Relaxed surfaces of PrS4K2Sb (P21)

Miller indices refer to the conventional cell with roughly a = 7.3 Å, b = 4.2 Å, c = 14.7 Å, beta = 98.9°. A slab's termination, or an adsorbate's site, needn't be the most stable one. Unless it was free, the lattice is the bulk crystal's, which may come from another functional.

A (101) slab (8 K, 4 Pr, 16 S and 4 Sb atoms), relaxed in r2SCAN+rVV10:
32
Lattice="4.1605 0 0 0 17.3723 0 0 0 24.9805" pbc="T T F"
K 2.095 7.99 7.685
S 4.139 10.391 7.81
S 4.138 1.733 7.922
K 2.062 16.674 7.858
Sb 1.662 3.504 8.089
Pr 2.053 12.211 8.147
S 4.134 14.237 8.114
S 0.054 5.623 8.243
S 1.94 3.655 10.548
Sb 0.233 5.8 10.706
S 2.054 7.516 10.791
S 2.037 12.346 10.902
K 4.059 1.336 10.952
Pr 4.113 14.375 10.968
K 4.119 9.867 11.055
S 2.027 16.313 11.117
K 2.039 3.508 13.926
S 4.107 14.434 13.864
K 1.979 12.039 14.028
Pr 2.032 16.373 14.013
S 4.117 1.029 14.079
S 4.134 5.859 14.189
Sb 2.313 7.575 14.274
S 4.02 9.72 14.433
S 2.135 7.752 16.737
Pr 4.133 1.164 16.833
Sb 3.742 9.871 16.892
S 2.053 16.511 16.867
S 2.057 11.642 17.059
K 4.142 14.073 17.122
S 2.059 2.984 17.171
K 0.015 5.385 17.296

A (102) slab (12 K, 6 Pr, 24 S and 6 Sb atoms), relaxed in r2SCAN+rVV10 with the first 28 atoms held:
48
Lattice="4.1605 0 0 0 22.216 0 0 0 31.7349" pbc="T T F"
S 4.145 8.975 12.069
Pr 0 18.084 12.306
Sb 1.758 6.951 12.53
S 2.08 16.127 12.694
S 4.156 5.217 12.877
K 2.082 2.885 13.433
K 0.002 13.825 13.552
S 2.076 11.494 14.108
S 0 0.583 14.291
Sb 3.839 9.76 14.455
Pr 2.08 20.843 14.679
S 2.065 7.735 14.917
S 4.159 18.914 15.067
K 2.075 16.633 15.809
K 4.155 5.583 15.926
S 2.079 3.302 16.668
S 4.145 14.481 16.818
Pr 0 1.373 17.056
Sb 1.758 12.456 17.28
S 2.08 21.633 17.444
S 4.156 10.722 17.626
K 2.082 8.391 18.183
K 0.002 19.331 18.302
S 2.076 16.999 18.858
S 0 6.089 19.041
Sb 3.839 15.265 19.205
Pr 2.08 4.132 19.429
S 2.065 13.241 19.666
Sb 2.081 1.25 8.033
S 0.001 21.839 8.054
K 2.08 19.4 8.729
S 4.16 17.209 9.553
Pr 2.08 15.247 10.092
S 2.079 2.113 10.155
S 4.159 13.421 10.292
K 2.073 11.081 10.961
K 0 0.063 11.176
S 2.08 19.997 11.906
S 0 2.219 19.829
K 2.08 22.153 20.559
K 4.153 11.135 20.774
S 2.079 8.795 21.443
Pr 4.16 6.969 21.643
S 4.159 20.103 21.58
S 2.08 5.007 22.182
K 0 2.816 23.006
S 2.081 0.377 23.681
Sb 0 20.966 23.701

A (001) slab (4 K, 2 Pr, 8 S and 2 Sb atoms), relaxed in r2SCAN+rVV10 with the first 6 atoms held:
16
Lattice="4.1605 0 0 0 7.2715 0 0 0 29.6947" pbc="T T F"
S 2.079 3.023 13.297
S 0 6.684 13.273
Pr 2.08 5.455 14.845
Pr 0 1.816 14.85
S 2.08 0.588 16.422
S 4.159 4.248 16.398
Sb 2.066 3.314 8.042
S 4.149 2.067 9.053
S 2.068 5.303 9.201
K 2.071 0.582 11.095
K 4.147 4.276 11.255
K 2.067 2.996 18.44
K 4.151 6.689 18.6
S 4.149 1.968 20.494
S 2.068 5.205 20.642
Sb 4.146 3.958 21.653
